Relaxed structures: P21/m ZrS3(001) on Fm-3m GeTe(110)

4 cells of ZrS3(001) on 3 of GeTe(110), with [010] along [1-1-2]; the film is strained by +0.1% and +0.1% in the plane and +0.2% along its normal. The learned potential PET-MAD placed the film on the substrate, for up to three pairs of terminations. DFT then relaxed up to 6 Å on each side of the interface, with the rest of the substrate held and the rest of the film rigid, and the same atoms of each slab alone.

The interface (33 Ge, 72 S, 33 Te and 24 Zr atoms), relaxed in r2SCAN+rVV10:
162
Lattice="4.2036 5.9447 0 -8.4071 5.9447 0 0 0 61.44" pbc="T T F"
Te 0.003 2.885 6.626
Te -4.201 8.83 6.626
Te 0.002 8.83 6.626
Ge 0.003 0.172 6.919
Ge -4.2 6.117 6.919
Ge 0.003 6.117 6.919
Ge -2.098 3.04 8.513
Ge 2.106 3.04 8.513
Ge -2.098 8.985 8.513
Te -6.303 5.878 8.756
Te -2.099 5.878 8.756
Te 2.104 5.878 8.756
Ge 0.002 0.193 11.039
Te 0 2.919 10.956
Ge -4.202 6.138 11.039
Ge 0.002 6.138 11.039
Te -4.204 8.864 10.956
Te 0 8.864 10.956
Ge -2.102 2.972 12.992
Ge 2.102 2.972 12.992
Te -6.305 5.945 12.992
Te -2.102 5.945 12.992
Te 2.102 5.945 12.992
Ge -2.102 8.917 12.992
Ge 0 0 15.094
Te -4.204 2.972 15.094
Te 0 2.972 15.094
Ge -4.204 5.945 15.094
Ge 0 5.945 15.094
Te -4.204 8.917 15.094
Ge -2.102 2.972 17.196
Ge 2.102 2.972 17.196
Te -6.305 5.945 17.196
Te -2.102 5.945 17.196
Te 2.102 5.945 17.196
Ge -2.102 8.917 17.196
Ge 0 0 19.297
Te -4.204 2.972 19.297
Te 0 2.972 19.297
Ge -4.204 5.945 19.297
Ge 0 5.945 19.297
Te -4.204 8.917 19.297
Ge -2.102 2.972 21.399
Ge 2.102 2.972 21.399
Te -6.305 5.945 21.399
Te -2.102 5.945 21.399
Te 2.102 5.945 21.399
Ge -2.102 8.917 21.399
Ge -0.003 0.226 23.357
Te 0.007 2.944 23.436
Ge -4.213 6.173 23.357
Ge -0.004 6.171 23.354
Te -4.201 8.89 23.439
Te 0.005 8.889 23.428
Te -6.296 5.924 25.642
Te 2.101 5.914 25.645
Te -2.089 5.918 25.669
Ge -2.117 3.074 25.795
Ge 2.091 3.074 25.824
Ge -2.111 9.033 25.803
Ge -0.004 0.229 27.486
Ge -4.204 6.194 27.496
Ge 0.011 6.188 27.504
Te -0.026 2.919 27.665
Te -4.186 8.894 27.678
Te 0.001 8.889 27.65
S -1.125 4.952 30.938
S 2.618 6.773 30.928
S 0.58 3.782 31.038
S -3.661 6.747 30.979
S -5.365 7.924 30.981
S 0.928 7.966 31.034
S -1.583 9.726 30.962
S -3.272 10.924 30.984
Zr -1.348 2.892 32.549
Zr -5.563 5.851 32.55
Zr -3.467 8.833 32.545
Zr 0.746 5.869 32.558
S 0.744 1.399 33.446
S -3.456 4.376 33.445
S 2.847 4.378 33.447
S -1.362 7.347 33.445
S -0.309 4.38 34.425
S -4.512 7.345 34.419
S 1.804 7.349 34.424
S -2.411 10.314 34.419
Zr 1.795 2.888 35.316
Zr -2.409 5.86 35.316
Zr 3.897 5.86 35.316
Zr -0.307 8.833 35.316
S -0.095 2.004 36.886
S -2.617 3.777 36.883
S -4.298 4.976 36.886
S 2.007 4.976 36.886
S -6.82 6.75 36.883
S -0.515 6.75 36.883
S -2.197 7.949 36.886
S -4.719 9.722 36.883
S -0.425 4.448 39.933
S -4.629 7.42 39.933
S 1.677 7.42 39.933
S -2.527 10.393 39.933
S -2.105 5.649 39.951
S -6.308 8.621 39.951
S -0.003 8.621 39.951
S -4.207 11.594 39.951
Zr -2.312 3.558 41.512
Zr -6.515 6.53 41.512
Zr -0.21 6.53 41.512
Zr -4.414 9.503 41.512
S -0.209 2.075 42.41
S -4.412 5.047 42.41
S 1.893 5.047 42.41
S -2.31 8.02 42.41
S -1.26 5.045 43.381
S -5.464 8.017 43.381
S 0.842 8.017 43.381
S -3.362 10.989 43.381
Zr 0.842 3.562 44.28
Zr -3.361 6.534 44.28
Zr 2.944 6.534 44.28
Zr -1.259 9.506 44.28
S 0.634 1.478 45.847
S -3.57 4.451 45.847
S 2.736 4.451 45.847
S -1.468 7.423 45.847
S -1.048 2.677 45.85
S -5.251 5.65 45.85
S 1.054 5.65 45.85
S -3.149 8.622 45.85
S 1.146 3.35 48.914
S -1.378 5.122 48.897
S -3.057 6.323 48.914
S 3.248 6.323 48.914
S -5.581 8.094 48.897
S 0.724 8.094 48.897
S -0.956 9.295 48.914
S -3.48 11.066 48.897
Zr -3.265 4.232 50.476
Zr -7.468 7.204 50.476
Zr -1.163 7.204 50.476
Zr -5.366 10.176 50.476
S -1.162 2.744 51.384
S -5.366 5.716 51.384
S 0.94 5.716 51.384
S -3.264 8.688 51.384
S -2.215 5.718 52.336
S -6.418 8.69 52.336
S -0.113 8.69 52.336
S -4.316 11.663 52.336
Zr -0.114 4.233 53.249
Zr -4.317 7.206 53.249
Zr 1.988 7.206 53.249
Zr -2.215 10.178 53.249
S -0.326 2.152 54.826
S -2.01 3.346 54.816
S -4.529 5.125 54.826
S 1.776 5.125 54.826
S -6.213 6.318 54.816
S 0.092 6.318 54.816
S -2.428 8.097 54.826
S -4.111 9.291 54.816

The strained slab of P21/m ZrS3(001) alone (72 S and 24 Zr atoms), relaxed in r2SCAN+rVV10:
96
Lattice="4.2036 5.9447 0 -8.4071 5.9447 0 0 0 38.4" pbc="T T F"
S 0.538 3.777 7.28
S -1.153 4.973 7.284
S -3.666 6.75 7.28
S 2.64 6.75 7.279
S -5.357 7.946 7.284
S 0.949 7.946 7.284
S -1.564 9.722 7.279
S -3.255 10.918 7.284
Zr -1.357 2.888 8.851
Zr -5.56 5.86 8.851
Zr 0.745 5.86 8.851
Zr -3.458 8.832 8.851
S 0.745 1.402 9.751
S -3.459 4.374 9.751
S 2.847 4.374 9.751
S -1.357 7.347 9.751
S -0.306 4.374 10.721
S -4.509 7.346 10.721
S 1.796 7.346 10.721
S -2.407 10.318 10.721
Zr 1.796 2.887 11.62
Zr -2.408 5.859 11.62
Zr 3.898 5.859 11.62
Zr -0.306 8.832 11.62
S -0.094 2.003 13.191
S -2.616 3.776 13.188
S -4.298 4.975 13.191
S 2.008 4.975 13.191
S -6.82 6.749 13.188
S -0.514 6.749 13.188
S -2.196 7.948 13.191
S -4.718 9.721 13.188
S -0.424 4.447 16.237
S -4.628 7.419 16.237
S 1.678 7.419 16.237
S -2.526 10.392 16.237
S -2.104 5.648 16.255
S -6.308 8.62 16.255
S -0.002 8.62 16.255
S -4.206 11.593 16.255
Zr -2.311 3.557 17.816
Zr -6.515 6.529 17.816
Zr -0.209 6.529 17.816
Zr -4.413 9.502 17.816
S -0.208 2.074 18.714
S -4.411 5.046 18.714
S 1.894 5.046 18.714
S -2.309 8.019 18.714
S -1.259 5.044 19.685
S -5.463 8.016 19.685
S 0.842 8.016 19.685
S -3.361 10.989 19.685
Zr 0.843 3.561 20.584
Zr -3.361 6.533 20.584
Zr 2.945 6.533 20.584
Zr -1.259 9.505 20.584
S 0.635 1.478 22.151
S -1.047 2.677 22.154
S -3.569 4.45 22.151
S 2.737 4.45 22.151
S -5.25 5.649 22.154
S 1.055 5.649 22.154
S -1.467 7.422 22.151
S -3.149 8.621 22.154
S 1.147 3.349 25.219
S -1.377 5.121 25.201
S -3.057 6.322 25.219
S 3.249 6.322 25.219
S -5.58 8.093 25.201
S 0.725 8.093 25.201
S -0.955 9.294 25.219
S -3.479 11.066 25.201
Zr -3.264 4.231 26.78
Zr -7.467 7.203 26.78
Zr -1.162 7.203 26.78
Zr -5.366 10.175 26.78
S -1.161 2.743 27.688
S -5.365 5.715 27.688
S 0.941 5.715 27.688
S -3.263 8.687 27.688
S -2.214 5.717 28.64
S -6.417 8.69 28.64
S -0.112 8.69 28.64
S -4.316 11.662 28.64
Zr -0.113 4.232 29.553
Zr -4.316 7.205 29.553
Zr 1.989 7.205 29.553
Zr -2.215 10.177 29.553
S -0.325 2.151 31.13
S -2.009 3.345 31.12
S -4.529 5.124 31.13
S 1.777 5.124 31.13
S -6.212 6.317 31.12
S 0.093 6.317 31.12
S -2.427 8.096 31.13
S -4.11 9.29 31.12
